Relaxed structures: Pm-3n V3Sb(110) on Fm-3m Cu(110)

1 cell of V3Sb(110) on 4 of Cu(110), with [001] along [1-10]; the film is strained by +3.0% and +3.0% in the plane and −2.0% along its normal. The learned potential PET-MAD placed the film on the substrate, for up to three pairs of terminations. DFT then relaxed up to 6 Å on each side of the interface, with the rest of the substrate held and the rest of the film rigid, and the same atoms of each slab alone.

The interface (40 Cu, 8 Sb and 24 V atoms), relaxed in r2SCAN+rVV10:
72
Lattice="5.0479 0 0 0 7.1388 0 0 0 38.4" pbc="T T F"
Cu 1.266 1.783 6.724
Cu 3.789 1.783 6.724
Cu 1.266 5.352 6.724
Cu 3.789 5.352 6.724
Cu 0.004 3.568 7.859
Cu 2.528 3.568 7.859
Cu 0.004 7.137 7.859
Cu 2.528 7.137 7.859
Cu 1.267 1.785 9.157
Cu 3.791 1.785 9.157
Cu 1.267 5.354 9.157
Cu 3.791 5.354 9.157
Cu 0.001 0 10.392
Cu 2.525 0 10.392
Cu 0.001 3.569 10.392
Cu 2.525 3.569 10.392
Cu 1.262 1.785 11.63
Cu 3.786 1.785 11.63
Cu 1.262 5.354 11.63
Cu 3.786 5.354 11.63
Cu 2.523 0.021 12.909
Cu 5.047 0.02 12.895
Cu 2.523 3.548 12.902
Cu 5.047 3.552 12.906
Cu 1.264 5.354 14.104
Cu 3.78 5.354 14.103
Cu 1.26 1.785 14.194
Cu 3.783 1.786 14.194
Cu 5.045 0.072 15.438
Cu 2.521 0.096 15.485
Cu 2.521 3.477 15.477
Cu 5.045 3.479 15.473
Cu 1.258 5.342 16.43
Cu 3.783 5.341 16.427
Cu 1.243 1.794 16.887
Cu 3.799 1.794 16.887
Cu 5.042 6.503 17.958
Cu 2.519 0.004 18.215
Cu 5.045 3.787 18.212
Cu 2.522 4.552 18.161
V 2.52 2.448 19.096
V 5.045 1.327 19.178
V 1.235 5.596 20.044
V 3.804 5.596 20.046
V 2.52 1.094 20.771
V 5.043 2.872 20.765
Sb 2.519 3.734 21.613
Sb 5.044 0.262 21.683
V 5.043 4.705 22.39
V 2.52 6.404 22.402
V 1.264 2.016 23.351
V 3.775 2.016 23.351
V 2.519 4.694 24.188
V 5.043 6.439 24.213
Sb 2.52 0.22 24.996
Sb 5.043 3.786 24.995
V 5.044 1.126 25.809
V 2.518 2.879 25.811
V 1.257 5.572 26.694
V 3.781 5.572 26.692
V 2.52 1.133 27.587
V 5.044 2.874 27.588
Sb 5.041 0.22 28.357
Sb 2.522 3.786 28.365
V 5.041 4.748 29.202
V 2.518 6.401 29.206
V 1.256 2.003 30.006
V 3.788 2.001 30.011
V 2.519 4.667 30.9
V 5.031 6.486 30.895
Sb 2.51 0.212 31.747
Sb 5.043 3.796 31.744

The strained slab of Pm-3n V3Sb(110) alone (8 Sb and 24 V atoms), relaxed in r2SCAN+rVV10:
32
Lattice="5.0479 0 0 0 7.1388 0 0 0 25.6" pbc="T T F"
V 5.032 1.035 6.502
V 2.526 2.944 6.502
V 1.258 5.568 7.395
V 3.782 5.568 7.393
V 2.518 1.183 7.848
V 5.043 2.812 7.848
Sb 5.042 0.265 9.011
Sb 2.519 3.733 9.008
V 5.043 4.725 9.693
V 2.518 6.409 9.697
V 1.257 1.999 10.656
V 3.78 1.999 10.656
V 2.519 4.735 11.511
V 5.043 6.403 11.513
Sb 2.519 0.217 12.298
Sb 5.042 3.783 12.297
V 5.044 1.123 13.111
V 2.518 2.876 13.113
V 1.256 5.569 13.996
V 3.78 5.569 13.994
V 2.519 1.13 14.889
V 5.043 2.871 14.89
Sb 5.04 0.217 15.659
Sb 2.521 3.783 15.667
V 5.04 4.745 16.504
V 2.518 6.398 16.508
V 1.255 2 17.308
V 3.787 1.998 17.313
V 2.518 4.664 18.202
V 5.03 6.483 18.197
Sb 2.51 0.209 19.049
Sb 5.042 3.793 19.046

The interface (40 Cu, 8 Sb and 24 V atoms), relaxed in r2SCAN+rVV10:
72
Lattice="5.0479 0 0 0 7.1388 0 0 0 40.32" pbc="T T F"
Cu 1.266 1.783 7.367
Cu 3.789 1.783 7.367
Cu 1.266 5.352 7.367
Cu 3.789 5.352 7.367
Cu 0.004 3.568 8.502
Cu 2.528 3.568 8.502
Cu 0.004 7.137 8.502
Cu 2.528 7.137 8.502
Cu 1.267 1.785 9.8
Cu 3.791 1.785 9.8
Cu 1.267 5.354 9.8
Cu 3.791 5.354 9.8
Cu 0.001 0 11.035
Cu 2.525 0 11.035
Cu 0.001 3.569 11.035
Cu 2.525 3.569 11.035
Cu 1.262 1.785 12.273
Cu 3.786 1.785 12.273
Cu 1.262 5.354 12.273
Cu 3.786 5.354 12.273
Cu 2.517 0.006 13.543
Cu 5.042 0 13.511
Cu 2.525 3.562 13.54
Cu 5.037 3.573 13.543
Cu 1.247 1.805 14.818
Cu 3.778 1.779 14.808
Cu 1.266 5.337 14.768
Cu 3.765 5.361 14.842
Cu 5.042 0.002 15.973
Cu 2.486 0.039 16.088
Cu 2.574 3.534 16.081
Cu 5.017 3.564 16.088
Cu 1.31 5.268 17.153
Cu 3.822 1.689 17.344
Cu 1.275 1.927 17.352
Cu 3.812 5.429 17.384
Cu 0.411 7.136 18.309
Cu 2.671 3.255 18.766
Cu 0.106 3.84 18.75
Sb 2.221 5.61 19.552
Cu 4.571 1.745 19.691
V 2.019 1.184 20.213
V 4.727 6.156 20.378
V 1.121 3.573 21.192
V 3.652 3.654 21.182
V 4.979 0.859 21.964
V 2.433 6.368 22.053
Sb 2.431 1.829 22.847
Sb 4.949 5.383 22.891
V 4.934 2.734 23.637
V 2.413 4.469 23.629
V 1.155 0.041 24.531
V 3.661 0.04 24.531
V 2.415 2.726 25.415
V 4.94 4.473 25.414
Sb 4.939 1.814 26.227
Sb 2.416 5.386 26.228
V 2.415 0.907 27.042
V 4.941 6.292 27.041
V 1.149 3.608 27.878
V 3.686 3.609 27.875
V 4.942 0.869 28.813
V 2.416 6.308 28.849
Sb 2.418 1.862 29.541
Sb 4.939 5.354 29.574
V 4.941 2.778 30.493
V 2.412 4.425 30.639
V 1.163 0.056 31.162
V 3.668 0.052 31.164
V 4.954 4.391 32.036
V 2.412 2.568 32.09
Sb 4.938 1.744 33.032

The strained slab of Pm-3n V3Sb(110) alone (8 Sb and 24 V atoms), relaxed in r2SCAN+rVV10:
32
Lattice="5.0479 0 0 0 7.1388 0 0 0 26.88" pbc="T T F"
Sb 2.152 5.298 6.626
V 1.832 0.883 7.603
V 4.672 5.984 7.563
V 1.01 3.602 8.513
V 3.615 3.664 8.46
V 4.941 0.84 9.069
V 2.324 6.36 9.148
Sb 2.391 1.797 10.073
Sb 4.853 5.44 10.135
V 4.883 2.77 10.834
V 2.317 4.446 10.856
V 1.088 0.048 11.762
V 3.599 0.051 11.784
V 2.349 2.739 12.627
V 4.873 4.486 12.626
Sb 4.873 1.827 13.439
Sb 2.349 5.399 13.44
V 2.348 0.92 14.255
V 4.874 6.306 14.253
V 1.082 3.622 15.09
V 3.62 3.622 15.088
V 4.876 0.882 16.025
V 2.35 6.322 16.061
Sb 2.352 1.876 16.753
Sb 4.872 5.367 16.786
V 4.875 2.792 17.705
V 2.345 4.438 17.851
V 1.096 0.069 18.374
V 3.601 0.066 18.376
V 4.887 4.404 19.248
V 2.345 2.581 19.302
Sb 4.872 1.758 20.244
